Relaxed structures: Pnma Co2Si(001) on Pmn21 Cu3AsS4(010)

5 cells of Co2Si(001) on 2 of Cu3AsS4(010), with [1-10] along [001]; the film is strained by +4.5% and −2.3% in the plane and −0.8% along its normal. The learned potential PET-MAD placed the film on the substrate, for up to three pairs of terminations. DFT then relaxed up to 6 Å on each side of the interface, with the rest of the substrate held and the rest of the film rigid, and the same atoms of each slab alone.

The interface (16 As, 80 Co, 48 Cu, 64 S and 40 Si atoms), relaxed in r2SCAN+rVV10:
248
Lattice="6.1074 0 0 0 14.6702 0 0 0 51.2" pbc="T T F"
S 0.669 1.859 6.7
S 0.67 5.47 6.703
S 0.669 9.194 6.7
S 0.67 12.805 6.703
Cu 2.725 1.772 7.418
Cu 2.726 5.554 7.418
Cu 2.725 9.107 7.418
Cu 2.726 12.889 7.418
S 3.825 3.664 7.677
S 3.825 10.999 7.677
As 6.079 3.664 7.784
As 6.079 10.999 7.784
Cu 0.078 7.332 7.911
Cu 0.078 14.667 7.911
S 3.882 7.331 8.017
S 3.882 14.666 8.017
S 0.753 3.672 9.904
Cu 3.032 3.666 9.852
S 0.753 11.007 9.904
Cu 3.032 11.001 9.852
S 0.798 -0.001 10.082
S 0.798 7.334 10.082
As 3.042 7.333 10.096
As 3.042 14.668 10.096
Cu 6.064 1.872 11.021
Cu 6.062 5.469 11.027
Cu 6.064 9.207 11.021
Cu 6.062 12.804 11.027
S 3.807 1.86 11.088
S 3.804 5.471 11.088
S 3.807 9.195 11.088
S 3.804 12.806 11.088
S 0.753 1.839 13.153
Cu 3.01 1.821 13.213
S 0.753 5.497 13.153
Cu 3.01 5.515 13.213
S 0.753 9.174 13.153
Cu 3.01 9.156 13.213
S 0.753 12.832 13.153
Cu 3.01 12.85 13.213
As 0.002 3.668 14.223
S 3.871 3.668 14.196
As 0.002 11.003 14.223
S 3.871 11.003 14.196
S 3.833 0 14.304
Cu 6.101 0 14.298
S 3.833 7.335 14.304
Cu 6.101 7.335 14.298
S 0.779 3.668 16.313
Cu 3.048 3.668 16.32
S 0.779 11.003 16.313
Cu 3.048 11.003 16.32
S 0.817 0 16.421
As 3.055 0 16.394
S 0.817 7.335 16.421
As 3.055 7.335 16.394
Cu 6.064 1.847 17.405
Cu 6.064 5.488 17.405
Cu 6.064 9.182 17.405
Cu 6.064 12.823 17.405
S 3.807 1.829 17.464
S 3.807 5.506 17.464
S 3.807 9.164 17.464
S 3.807 12.841 17.464
S 0.753 1.839 19.536
S 0.753 5.497 19.536
S 0.753 9.174 19.536
S 0.753 12.832 19.536
Cu 3.01 1.821 19.595
Cu 3.01 5.515 19.595
Cu 3.01 9.156 19.595
Cu 3.01 12.85 19.595
As 0.002 3.668 20.606
S 3.871 3.668 20.579
As 0.002 11.003 20.606
S 3.871 11.003 20.579
S 3.833 0 20.687
Cu 6.101 0 20.681
S 3.833 7.335 20.687
Cu 6.101 7.335 20.681
S 0.779 3.668 22.696
Cu 3.048 3.668 22.702
S 0.779 11.003 22.696
Cu 3.048 11.003 22.702
S 0.817 0 22.804
As 3.055 0 22.777
S 0.817 7.335 22.804
As 3.055 7.335 22.777
S 3.807 1.829 23.847
Cu 6.064 1.847 23.788
S 3.807 5.506 23.847
Cu 6.064 5.488 23.788
S 3.807 9.164 23.847
Cu 6.064 9.182 23.788
S 3.807 12.841 23.847
Cu 6.064 12.823 23.788
S 0.776 1.894 25.861
S 0.788 5.476 25.86
S 0.777 12.664 25.889
Cu 3.002 1.883 25.956
Cu 3.046 5.598 26.017
S 0.731 9.236 25.962
Cu 3.037 12.589 26.048
Cu 2.997 9.416 26.061
S 3.887 14.627 26.713
Cu 0.021 14.611 26.804
S 3.982 3.68 26.857
Cu 0.021 7.316 27.008
S 3.886 7.508 26.954
As 0.15 3.686 27.124
As 0.217 10.985 27.336
S 3.988 10.971 27.434
As 3.029 6.411 28.669
S 1.072 0.035 28.815
As 3.262 14.125 28.766
Cu 3.783 3.302 29.051
S 0.947 7.125 29.095
S 1.711 3.541 29.844
Cu 3.926 10.717 29.79
S 4.143 1.265 29.911
Cu 0.297 1.851 29.935
Cu 5.748 8.855 30.72
S 4.85 4.511 30.795
Cu 1.173 5.51 30.811
S 3.855 7.571 30.785
S 1.465 10.4 30.774
S 5.054 12.816 30.89
Cu 0.714 14.357 31.013
Co 3.08 9.31 31.743
Co 4.333 0.161 31.809
Co 1.533 3.183 31.945
Co 5.247 6.355 31.876
Co 0.681 12.06 31.957
Si 5.922 1.663 32.321
Si 3.264 4.567 32.3
Si 0.941 7.501 32.325
Si 4.764 10.536 32.299
Si 2.401 13.458 32.325
Co 5.503 3.942 32.841
Co 3.042 6.951 32.76
Co 0.794 9.745 32.81
Co 1.986 0.95 32.975
Co 4.463 12.679 32.958
Co 1.308 5.355 33.346
Co 3.815 2.407 33.352
Co 5.007 8.34 33.372
Co 2.612 11.266 33.389
Co 0.175 14.18 33.423
Si 4.184 0.277 34.149
Si 2.943 9.098 34.119
Si 1.775 3.234 34.239
Si 5.365 6.179 34.162
Si 0.543 12.015 34.227
Co 6.103 1.839 34.503
Co 3.625 4.762 34.478
Co 1.185 7.697 34.5
Co 4.862 10.628 34.509
Co 2.418 13.565 34.539
Co 0.027 4.323 35.313
Co 3.675 7.243 35.325
Co 1.264 10.152 35.343
Co 2.503 1.367 35.358
Co 4.944 13.116 35.364
Si 4.377 2.908 35.601
Si 1.925 5.834 35.602
Si 5.59 8.764 35.612
Si 3.169 11.695 35.618
Si 0.722 14.646 35.634
Co 4.758 0.757 36.41
Co 2.311 3.697 36.427
Co 5.969 6.624 36.406
Co 3.532 9.543 36.405
Co 1.109 12.475 36.437
Co 0.491 2.225 36.861
Co 4.158 5.152 36.851
Co 1.708 8.081 36.862
Co 5.374 11.017 36.859
Co 2.941 13.956 36.872
Si 2.551 1.432 37.655
Si 0.108 4.366 37.655
Si 3.772 7.3 37.655
Si 1.329 10.234 37.655
Si 4.994 13.168 37.655
Co 4.316 2.836 37.899
Co 1.873 5.769 37.899
Co 5.538 8.704 37.899
Co 3.095 11.638 37.899
Co 0.652 14.572 37.899
Co 4.255 0.355 38.821
Co 1.812 3.289 38.821
Co 5.476 6.223 38.821
Co 3.033 9.157 38.821
Co 0.59 12.091 38.821
Si 6.018 1.758 39.064
Si 3.575 4.692 39.064
Si 1.132 7.626 39.064
Si 4.797 10.56 39.064
Si 2.354 13.494 39.064
Co 1.96 0.965 39.844
Co 5.625 3.899 39.844
Co 3.182 6.833 39.844
Co 0.739 9.767 39.844
Co 4.403 12.701 39.844
Co 3.791 2.429 40.275
Co 1.348 5.363 40.275
Co 5.013 8.297 40.275
Co 2.57 11.231 40.275
Co 0.127 14.165 40.275
Si 4.213 0.309 41.117
Si 1.77 3.243 41.117
Si 5.434 6.178 41.117
Si 2.991 9.111 41.117
Si 0.548 12.046 41.117
Co -0.001 1.84 41.362
Co 3.664 4.774 41.362
Co 1.221 7.708 41.362
Co 4.885 10.642 41.362
Co 2.442 13.576 41.362
Co 2.493 1.368 42.205
Co 0.05 4.302 42.205
Co 3.714 7.236 42.205
Co 1.271 10.17 42.205
Co 4.936 13.104 42.205
Si 4.359 2.878 42.416
Si 1.916 5.812 42.416
Si 5.58 8.746 42.416
Si 3.137 11.68 42.416
Si 0.695 14.614 42.416
Co 4.774 0.756 43.365
Co 2.331 3.69 43.365
Co 5.996 6.624 43.365
Co 3.553 9.558 43.365
Co 1.11 12.492 43.365
Co 0.536 2.242 43.731
Co 4.201 5.176 43.731
Co 1.758 8.11 43.731
Co 5.422 11.045 43.731
Co 2.979 13.979 43.731
Si 2.733 1.56 44.475
Si 0.291 4.495 44.475
Si 3.955 7.429 44.475
Si 1.512 10.363 44.475
Si 5.176 13.297 44.475
Co 0.866 0.06 44.561
Co 4.53 2.994 44.561
Co 2.087 5.928 44.561
Co 5.752 8.862 44.561
Co 3.309 11.796 44.561

The strained slab of Pnma Co2Si(001) alone (80 Co and 40 Si atoms), relaxed in r2SCAN+rVV10:
120
Lattice="6.1074 0 0 0 14.6702 0 0 0 25.6" pbc="T T F"
Co 4.126 0.248 6.531
Co 1.683 3.182 6.531
Co 5.348 6.116 6.531
Co 2.905 9.05 6.531
Co 0.462 11.984 6.531
Si 5.93 1.682 6.647
Si 3.488 4.616 6.647
Si 1.045 7.55 6.647
Si 4.709 10.484 6.647
Si 2.266 13.418 6.647
Co 1.97 0.965 7.41
Co 5.634 3.899 7.41
Co 3.191 6.833 7.41
Co 0.748 9.767 7.41
Co 4.412 12.702 7.41
Co 3.84 2.459 7.742
Co 1.397 5.393 7.742
Co 5.061 8.327 7.742
Co 2.618 11.261 7.742
Co 0.175 14.195 7.742
Si 4.216 0.309 8.691
Si 1.774 3.242 8.691
Si 5.438 6.177 8.691
Si 2.995 9.111 8.691
Si 0.552 12.045 8.691
Co 6.09 1.822 8.936
Co 3.647 4.756 8.936
Co 1.204 7.69 8.936
Co 4.868 10.624 8.936
Co 2.425 13.559 8.936
Co 2.484 1.358 9.791
Co 0.041 4.292 9.791
Co 3.706 7.226 9.791
Co 1.263 10.16 9.791
Co 4.927 13.094 9.791
Si 4.373 2.883 10.02
Si 1.93 5.817 10.02
Si 5.594 8.751 10.02
Si 3.151 11.685 10.02
Si 0.708 14.619 10.02
Co 4.771 0.747 10.875
Co 2.328 3.681 10.875
Co 5.993 6.615 10.875
Co 3.55 9.549 10.875
Co 1.107 12.483 10.875
Co 0.497 2.214 11.293
Co 4.162 5.148 11.293
Co 1.719 8.082 11.293
Co 5.383 11.016 11.293
Co 2.94 13.95 11.293
Si 2.564 1.432 12.093
Si 0.121 4.366 12.093
Si 3.786 7.3 12.093
Si 1.343 10.234 12.093
Si 5.007 13.168 12.093
Co 4.33 2.836 12.337
Co 1.887 5.77 12.337
Co 5.551 8.704 12.337
Co 3.108 11.638 12.337
Co 0.665 14.572 12.337
Co 4.269 0.355 13.259
Co 1.826 3.289 13.259
Co 5.49 6.223 13.259
Co 3.047 9.157 13.259
Co 0.604 12.091 13.259
Si 6.032 1.758 13.502
Si 3.589 4.692 13.502
Si 1.146 7.626 13.502
Si 4.81 10.56 13.502
Si 2.367 13.494 13.502
Co 1.974 0.965 14.281
Co 5.638 3.899 14.281
Co 3.196 6.833 14.281
Co 0.753 9.767 14.281
Co 4.417 12.701 14.281
Co 3.805 2.429 14.713
Co 1.362 5.363 14.713
Co 5.027 8.297 14.713
Co 2.584 11.231 14.713
Co 0.141 14.165 14.713
Si 4.227 0.31 15.554
Si 1.784 3.244 15.554
Si 5.448 6.178 15.554
Si 3.005 9.112 15.554
Si 0.562 12.046 15.554
Co 0.013 1.84 15.799
Co 3.678 4.774 15.799
Co 1.235 7.708 15.799
Co 4.899 10.642 15.799
Co 2.456 13.576 15.799
Co 2.506 1.368 16.642
Co 0.064 4.302 16.642
Co 3.728 7.237 16.642
Co 1.285 10.171 16.642
Co 4.949 13.105 16.642
Si 4.373 2.878 16.853
Si 1.93 5.812 16.853
Si 5.594 8.746 16.853
Si 3.151 11.68 16.853
Si 0.708 14.614 16.853
Co 4.788 0.756 17.802
Co 2.345 3.69 17.802
Co 6.01 6.624 17.802
Co 3.567 9.558 17.802
Co 1.124 12.492 17.802
Co 0.55 2.243 18.168
Co 4.215 5.177 18.168
Co 1.772 8.111 18.168
Co 5.436 11.045 18.168
Co 2.993 13.979 18.168
Si 2.747 1.561 18.912
Si 0.304 4.495 18.912
Si 3.969 7.429 18.912
Si 1.526 10.363 18.912
Si 5.19 13.297 18.912
Co 0.879 0.06 18.998
Co 4.544 2.994 18.998
Co 2.101 5.928 18.998
Co 5.765 8.862 18.998
Co 3.322 11.796 18.998
